Relaxed crystal structures

La4RuPb12 (Im-3m), no spin, relaxed in r2SCAN:
{"group": "Im-3m", "cell": {"a": 10}, "sites": [["La", "8c", 0.25, 0.25, 0.25], ["Ru", "2a", 0, 0, 0], ["Pb", "12d", 0.25, 0, 0.5], ["Pb", "12e", 0.2746, 0, 0]]}

Ca2La2Sb3 (I213), relaxed in r2SCAN:
{"group": "I2_13", "cell": {"a": 9.663}, "sites": [["La", "8a", 0.0703, 0.0703, 0.0703], ["Ca", "8a", 0.3214, 0.3214, 0.3214], ["Sb", "12b", 0.3738, 0, 0.25]]}

Ba2La2Sb3 (I213), relaxed in r2SCAN:
{"group": "I2_13", "cell": {"a": 10.08}, "sites": [["La", "8a", 0.0697, 0.0697, 0.0697], ["Ba", "8a", 0.3261, 0.3261, 0.3261], ["Sb", "12b", 0.3569, 0, 0.25]]}

La4Pd12Sb (Im-3m), no spin, relaxed in r2SCAN:
{"group": "Im-3m", "cell": {"a": 8.7}, "sites": [["La", "8c", 0.25, 0.25, 0.25], ["Sb", "2a", 0, 0, 0], ["Pd", "12d", 0.25, 0, 0.5], ["Pd", "12e", 0.3051, 0, 0]]}

La4Pd12Sb (Im-3m), relaxed in r2SCAN:
{"group": "Im-3m", "cell": {"a": 8.7}, "sites": [["La", "8c", 0.25, 0.25, 0.25], ["Sb", "2a", 0, 0, 0], ["Pd", "12d", 0.25, 0, 0.5], ["Pd", "12e", 0.3051, 0, 0]]}

Sr2La2Sb3 (I213), relaxed in r2SCAN:
{"group": "I2_13", "cell": {"a": 9.873}, "sites": [["La", "8a", 0.0693, 0.0693, 0.0693], ["Sr", "8a", 0.3228, 0.3228, 0.3228], ["Sb", "12b", 0.3672, 0, 0.25]]}

Sr3LaSb3 (R3c), relaxed in r2SCAN:
{"group": "R3c", "cell": {"a": 14.151, "c": 8.53}, "sites": [["La", "6a", 0, 0, 0.144], ["Sr", "18b", 0.8818, 0.2601, 0.6274], ["Sb", "18b", 0.8388, 0.0405, 0.4237]]}

Sr2La2Sb3 (I-4), relaxed in r2SCAN:
{"group": "I-4", "cell": {"a": 9.876, "c": 9.837}, "sites": [["La", "8g", 0.0723, 0.8198, 0.6945], ["Sr", "8g", 0.3216, 0.0673, 0.9454], ["Sb", "2a", 0, 0, 0], ["Sb", "2d", 0, 0.5, 0.75], ["Sb", "8g", 0.376, 0.7425, 0.8749]]}

Sr2La2Sb3 (Fdd2), relaxed in r2SCAN:
{"group": "Fdd2", "cell": {"a": 14.067, "b": 13.823, "c": 9.886}, "sites": [["La", "16b", 0.1267, 0.9465, 0.696], ["Sr", "16b", 0.9435, 0.8759, 0.3052], ["Sb", "8a", 0, 0, -0.0121], ["Sb", "16b", 0.3084, 0.0654, 0.8794]]}
